Relaxed structures: P6/mmm SrPd5(10-10) on Fm-3m VH2(111)

2 cells of SrPd5(10-10) on 6 of VH2(111), with [1-210] along [1-21]; the film is strained by +1.0% and −4.9% in the plane and +2.2% along its normal. The learned potential PET-MAD placed the film on the substrate, for up to three pairs of terminations. DFT then relaxed up to 6 Å on each side of the interface, with the rest of the substrate held and the rest of the film rigid, and the same atoms of each slab alone.

The interface (48 H, 30 Pd, 6 Sr and 24 V atoms), relaxed in r2SCAN+rVV10:
108
Lattice="0 5.1216 0 -8.8708 0 0 0 0 35.84" pbc="T T F"
H -5.914 1.697 6.747
H -2.957 1.697 6.747
H 0 1.697 6.747
H -7.392 4.258 6.747
H -4.435 4.258 6.747
H -1.478 4.258 6.747
V -7.391 2.552 7.516
V -4.434 2.552 7.516
V -1.477 2.552 7.516
V -8.87 5.113 7.516
V -5.913 5.113 7.516
V -2.956 5.113 7.516
H -7.394 0.845 8.042
H -4.437 0.845 8.042
H -1.48 0.845 8.042
H -5.915 3.406 8.042
H -2.958 3.406 8.042
H -0.001 3.406 8.042
H -7.394 2.558 9.256
H -4.437 2.558 9.256
H -1.48 2.558 9.256
H -5.916 5.119 9.256
H -2.959 5.119 9.256
H -0.002 5.119 9.256
V -7.395 0.853 9.864
V -4.438 0.853 9.864
V -1.481 0.853 9.864
V -5.916 3.413 9.864
V -2.959 3.413 9.864
V -0.003 3.413 9.864
H -5.916 1.705 10.455
H -2.96 1.705 10.455
H -0.003 1.705 10.455
H -7.395 4.265 10.455
H -4.438 4.265 10.455
H -1.481 4.265 10.455
H -7.394 0.844 11.671
H -4.438 0.844 11.671
H -1.48 0.847 11.663
H -8.859 3.417 11.666
H -5.916 3.395 11.672
H -2.973 3.417 11.666
V -2.956 1.708 12.243
V -0.004 1.708 12.243
V -1.48 4.259 12.244
V -5.916 1.678 12.27
V -7.374 4.267 12.273
V -4.457 4.268 12.273
H -2.96 5.116 12.842
H -0.001 5.116 12.843
H -7.391 2.555 12.852
H -4.441 2.555 12.851
H -1.48 2.564 12.858
H -5.916 5.109 12.964
H -5.915 1.64 14.092
H -2.949 1.72 14.067
H -0.01 1.72 14.068
H -7.365 4.282 14.107
H -4.465 4.283 14.107
H -1.479 4.267 14.085
V -2.932 0.045 14.627
V -0.027 0.045 14.628
V -7.389 2.513 14.635
V -4.441 2.514 14.634
V -1.479 2.55 14.658
V -5.915 0.001 14.866
H -2.944 3.373 15.261
H -0.014 3.373 15.266
H -7.468 0.885 15.442
H -4.361 0.885 15.442
H -1.48 0.882 15.383
H -5.915 3.336 15.383
Pd -8.052 3.974 16.747
Pd -3.766 3.971 16.748
Pd -5.91 2.343 16.967
Pd -1.474 0.285 17.085
Pd -1.473 2.849 17.484
Pd -5.908 4.971 17.749
Pd -8.126 1.398 18.114
Pd -3.692 1.399 18.114
Pd -1.473 1.351 19.713
Pd -5.909 1.595 19.725
Sr -8.183 3.982 19.817
Sr -3.633 3.982 19.817
Pd -8.125 1.433 21.332
Pd -3.692 1.433 21.332
Pd -5.908 0.163 22.13
Pd -1.473 0.163 22.13
Pd -5.908 2.723 22.13
Pd -1.473 2.723 22.13
Pd -8.126 4.004 22.922
Pd -3.691 4.004 22.922
Sr -8.123 1.444 24.484
Sr -3.688 1.444 24.484
Pd -5.909 4.003 24.497
Pd -1.474 4.003 24.497
Pd -8.125 4.003 26.065
Pd -3.689 4.003 26.065
Pd -5.906 0.159 26.867
Pd -1.471 0.159 26.867
Pd -5.908 2.719 26.861
Pd -1.472 2.719 26.861
Pd -8.125 1.442 27.647
Pd -3.69 1.442 27.647
Pd -5.909 1.442 29.222
Pd -1.473 1.442 29.222
Sr -8.123 4.004 29.166
Sr -3.688 4.004 29.166

The strained slab of P6/mmm SrPd5(10-10) alone (30 Pd and 6 Sr atoms), relaxed in r2SCAN+rVV10:
36
Lattice="0 5.1216 0 -8.8708 0 0 0 0 25.6" pbc="T T F"
Pd -8.122 4.027 6.602
Pd -3.687 4.027 6.602
Pd -5.904 0.175 7.22
Pd -1.469 0.175 7.22
Pd -5.904 2.755 7.216
Pd -1.469 2.755 7.216
Pd -8.122 1.466 7.84
Pd -3.687 1.466 7.84
Pd -5.905 1.469 9.565
Pd -1.469 1.469 9.565
Sr -8.122 4.028 9.57
Sr -3.687 4.028 9.57
Pd -8.123 1.468 11.168
Pd -3.688 1.468 11.168
Pd -5.905 0.188 11.933
Pd -1.47 0.188 11.933
Pd -5.905 2.749 11.934
Pd -1.47 2.749 11.934
Pd -8.123 4.029 12.726
Pd -3.688 4.029 12.726
Sr -8.12 1.469 14.287
Sr -3.685 1.469 14.287
Pd -5.906 4.028 14.301
Pd -1.471 4.028 14.301
Pd -8.122 4.029 15.869
Pd -3.686 4.029 15.869
Pd -5.903 0.184 16.67
Pd -1.468 0.184 16.67
Pd -5.905 2.745 16.664
Pd -1.469 2.745 16.664
Pd -8.122 1.467 17.45
Pd -3.687 1.467 17.45
Pd -5.906 1.467 19.026
Pd -1.47 1.467 19.026
Sr -8.121 4.029 18.969
Sr -3.685 4.029 18.969

The interface (48 H, 30 Pd, 6 Sr and 24 V atoms), relaxed in r2SCAN+rVV10:
108
Lattice="0 5.1216 0 -8.8708 0 0 0 0 36" pbc="T T F"
H -5.914 1.697 6.517
H -2.957 1.697 6.517
H 0 1.697 6.517
H -7.392 4.258 6.517
H -4.435 4.258 6.517
H -1.478 4.258 6.517
V -7.391 2.552 7.286
V -4.434 2.552 7.286
V -1.477 2.552 7.286
V -8.87 5.113 7.286
V -5.913 5.113 7.286
V -2.956 5.113 7.286
H -7.394 0.845 7.812
H -4.437 0.845 7.812
H -1.48 0.845 7.812
H -5.915 3.406 7.812
H -2.958 3.406 7.812
H -0.001 3.406 7.812
H -7.394 2.558 9.026
H -4.437 2.558 9.026
H -1.48 2.558 9.026
H -5.916 5.119 9.026
H -2.959 5.119 9.026
H -0.002 5.119 9.026
V -7.395 0.853 9.634
V -4.438 0.853 9.634
V -1.481 0.853 9.634
V -5.916 3.413 9.634
V -2.959 3.413 9.634
V -0.003 3.413 9.634
H -5.916 1.705 10.225
H -2.96 1.705 10.225
H -0.003 1.705 10.225
H -7.395 4.265 10.225
H -4.438 4.265 10.225
H -1.481 4.265 10.225
H -7.397 0.846 11.443
H -4.437 0.846 11.434
H -1.478 0.846 11.443
H -5.921 3.404 11.443
H -2.953 3.404 11.443
H -0.002 3.392 11.439
V -5.912 1.699 12.036
V -2.962 1.698 12.037
V -7.406 4.257 12.029
V -4.437 4.259 12.024
V -1.468 4.256 12.029
V -0.001 1.694 12.06
H -7.392 2.554 12.643
H -4.437 2.554 12.647
H -1.481 2.554 12.644
H -5.924 5.109 12.596
H -2.949 5.108 12.598
H -0.001 5.104 12.665
H 0 1.636 13.848
H -1.48 4.25 13.849
H -7.391 4.251 13.848
H -4.436 4.251 13.837
H -5.931 1.734 13.86
H -2.941 1.732 13.86
V -5.884 0.033 14.343
V -2.988 0.03 14.345
V -7.455 2.525 14.417
V -1.417 2.523 14.416
V -4.435 2.55 14.438
V 0 5.082 14.466
H -5.936 3.433 15.088
H -2.935 3.431 15.092
H -7.383 0.806 15.247
H -4.436 0.833 15.21
H -1.49 0.802 15.241
H -0.001 3.396 15.336
Pd -8.854 1.547 16.787
Pd -4.42 1.329 16.899
Sr -6.669 4.053 17.287
Sr -2.169 4.056 17.285
Pd -6.634 1.479 18.69
Pd -2.202 1.481 18.688
Pd -8.854 0.194 19.341
Pd -4.418 2.778 19.327
Pd -4.417 0.22 19.434
Pd -8.853 2.75 19.359
Pd -6.639 4.029 20.284
Pd -2.197 4.028 20.284
Sr -6.634 1.465 21.814
Sr -2.195 1.464 21.814
Pd -8.853 4.034 21.782
Pd -4.417 4.003 21.792
Pd -6.635 4.022 23.382
Pd -2.2 4.022 23.382
Pd -8.853 0.181 24.174
Pd -4.418 0.181 24.174
Pd -8.853 2.742 24.174
Pd -4.418 2.742 24.174
Pd -6.635 1.46 24.942
Pd -2.199 1.46 24.942
Pd -8.853 1.461 26.532
Pd -4.418 1.461 26.532
Sr -6.641 4.022 26.539
Sr -2.205 4.022 26.539
Pd -6.632 1.458 28.238
Pd -2.196 1.458 28.238
Pd -8.85 0.167 28.895
Pd -4.414 0.167 28.895
Pd -8.849 2.745 28.905
Pd -4.413 2.745 28.905
Pd -6.633 4.02 29.528
Pd -2.197 4.02 29.528

The strained slab of P6/mmm SrPd5(10-10) alone (30 Pd and 6 Sr atoms), relaxed in r2SCAN+rVV10:
36
Lattice="0 5.1216 0 -8.8708 0 0 0 0 25.6" pbc="T T F"
Pd -8.849 1.453 6.547
Pd -4.413 1.453 6.547
Sr -6.631 4.014 6.632
Sr -2.196 4.014 6.632
Pd -6.631 1.453 8.131
Pd -2.196 1.453 8.131
Pd -8.849 0.174 8.921
Pd -4.414 0.174 8.921
Pd -8.849 2.731 8.922
Pd -4.414 2.731 8.922
Pd -6.631 4.014 9.742
Pd -2.196 4.014 9.742
Sr -6.632 1.453 11.3
Sr -2.196 1.453 11.3
Pd -8.849 4.014 11.293
Pd -4.414 4.014 11.293
Pd -6.632 4.014 12.879
Pd -2.196 4.014 12.879
Pd -8.85 0.173 13.671
Pd -4.414 0.173 13.671
Pd -8.85 2.733 13.671
Pd -4.414 2.733 13.671
Pd -6.631 1.452 14.438
Pd -2.196 1.452 14.438
Pd -8.849 1.453 16.029
Pd -4.414 1.453 16.029
Sr -6.637 4.014 16.036
Sr -2.202 4.014 16.036
Pd -6.628 1.45 17.735
Pd -2.193 1.45 17.735
Pd -8.846 0.159 18.392
Pd -4.411 0.159 18.392
Pd -8.845 2.737 18.401
Pd -4.41 2.737 18.401
Pd -6.629 4.011 19.025
Pd -2.194 4.011 19.025
